Relaxed point defects in ZnSe (P63mc)

Each is one defect in a periodic cell, named by the atoms that it adds and removes. Nearby atoms may have rearranged, and its site needn't be the most stable one. Unless it was free, the lattice is the bulk crystal's, which may come from another functional.

Na in place of one Zn atom (NaSe24Zn23, charge +1), relaxed in r2SCAN:
48
Lattice="8.0005 0 -6.5698 -4.0003 6.9287 -6.5698 4.0003 6.9287 6.5698" pbc="T T T"
Zn 2.004 8.023 -9.797
Zn 5.962 7.996 -9.703
Se 4.01 4.629 -7.372
Se 1.966 8.101 -7.334
Se 5.953 8.114 -7.262
Zn 2.008 5.809 -6.531
Zn 5.98 5.821 -6.491
Zn 3.996 9.335 -6.549
Zn 6.155 12.603 -6.517
Zn 8.042 9.047 -6.44
Zn 3.551 2.557 -6.315
Zn 0.331 9.462 -6.321
Na 8.078 2.99 -6.18
Se -2.049 5.783 -4.158
Se 6.02 5.721 -4.052
Se 2.059 5.773 -4.116
Se 4.02 9.245 -4.085
Se 6.039 12.674 -4.076
Se 3.942 2.236 -3.983
Se -0.028 9.149 -4.017
Se 8.093 9.148 -3.984
Se 7.99 2.281 -3.718
Zn -0.009 4.694 -3.393
Zn 4.012 4.589 -3.263
Zn 2.045 8.062 -3.253
Zn 6.018 8.056 -3.31
Zn 8.036 11.49 -3.277
Zn 4.019 11.554 -3.288
Zn -0.026 11.471 -3.236
Zn 8.012 4.613 -3.133
Se 1.242 0.931 -0.955
Se -0.027 5.105 -1.048
Se 10.796 7.862 -0.949
Se 3.983 4.626 -0.807
Se 2.076 8.114 -0.815
Se 5.983 8.081 -0.836
Se -0.017 11.283 -0.798
Se 3.98 11.673 -0.84
Se 8.024 4.757 -0.709
Zn 4.001 9.35 -0.088
Zn 1.999 5.83 -0.001
Zn 1.857 12.571 -0.022
Zn 5.971 5.804 0.063
Se 4.016 9.32 2.344
Se 1.999 5.688 2.447
Se 5.961 5.707 2.482
Zn 2.171 7.997 3.204
Zn 5.849 8.017 3.22

Na in place of one Zn atom (NaSe48Zn47, charge -1), relaxed in r2SCAN:
96
Lattice="0 0 13.1396 12.0008 6.9287 0 0 13.8573 0" pbc="T T T"
Zn 1.989 5.826 0.011
Zn 5.986 5.766 0.016
Zn 9.954 5.758 0.015
Zn 3.997 9.243 0.034
Zn 7.953 9.212 0.012
Zn 2.048 12.69 0.011
Zn 6.017 12.695 0.017
Zn 10.012 12.753 0.014
Zn 4.028 16.139 0.015
Zn 7.991 16.167 0.037
Zn 11.994 16.187 0.017
Se 1.998 5.782 2.485
Se 6.004 5.78 2.477
Se 9.995 5.776 2.485
Se 0.002 9.237 2.478
Se 4 9.242 2.488
Se 8 9.232 2.484
Se 2.012 12.705 2.485
Se 6.003 12.707 2.478
Se 10.006 12.71 2.484
Se 4.003 16.162 2.486
Se 8.002 16.169 2.489
Se 0.003 2.315 2.664
Zn 4 4.619 3.292
Zn 8 4.623 3.304
Zn 2 8.081 3.304
Zn 6.004 8.09 3.303
Zn 8.004 11.543 3.292
Zn 0.005 11.553 3.289
Zn 4.003 11.553 3.304
Zn 6 15.017 3.305
Zn 10.002 15.012 3.304
Zn 1.989 1.161 3.358
Zn 0.004 4.614 3.359
Zn 10.013 8.092 3.356
Se 3.999 4.62 5.755
Se 7.989 4.617 5.764
Se 1.998 8.095 5.764
Se 5.991 8.078 5.762
Se 9.982 8.07 5.818
Se -0.001 11.544 5.752
Se 4.009 11.545 5.765
Se 7.997 11.547 5.754
Se 11.998 11.571 5.822
Se 2.016 15.001 5.82
Se 6.005 15.007 5.765
Se 9.999 15.024 5.764
Zn 2.011 5.79 6.602
Zn 5.992 5.771 6.6
Zn 4.002 9.241 6.592
Zn 7.983 9.24 6.599
Zn 11.998 9.237 6.637
Zn 2.002 12.684 6.6
Zn 6.004 12.699 6.6
Zn 9.984 12.718 6.601
Zn 4.015 16.171 6.603
Zn 7.997 16.168 6.595
Zn 11.999 16.17 6.6
Zn 9.997 19.61 6.6
Se 4.025 2.33 9.048
Se 2.03 5.792 9.045
Se 3.999 9.242 9.044
Se 7.974 9.259 9.042
Se 2.002 12.676 9.043
Se 9.971 12.72 9.046
Se 8.003 16.169 9.046
Se 10.002 19.604 9.045
Se 0 2.317 9.096
Se 6.009 5.784 9.058
Se 0.001 9.236 9.059
Se 5.992 12.713 9.057
Zn 4.011 4.628 9.903
Zn 2.003 8.091 9.891
Zn 5.994 8.094 9.891
Zn 9.963 8.066 9.869
Zn 0.002 11.548 9.902
Zn 4.002 11.545 9.89
Zn 7.988 11.554 9.902
Zn 11.999 11.602 9.872
Zn 2.037 14.995 9.874
Zn 6.006 15.022 9.894
Zn 9.998 15.017 9.894
Zn 7.999 18.473 9.892
Se 9.797 7.973 12.261
Se 2.006 8.139 12.34
Se 5.945 8.069 12.34
Se 4.039 11.516 12.34
Se 11.999 11.764 12.265
Se 2.176 14.911 12.268
Se 6.041 14.997 12.342
Se 9.983 15.066 12.342
Se 7.96 18.444 12.34
Se 3.985 4.616 12.353
Se 8.014 11.544 12.352
Se 0 11.565 12.353
Na 11.977 9.237 13.123
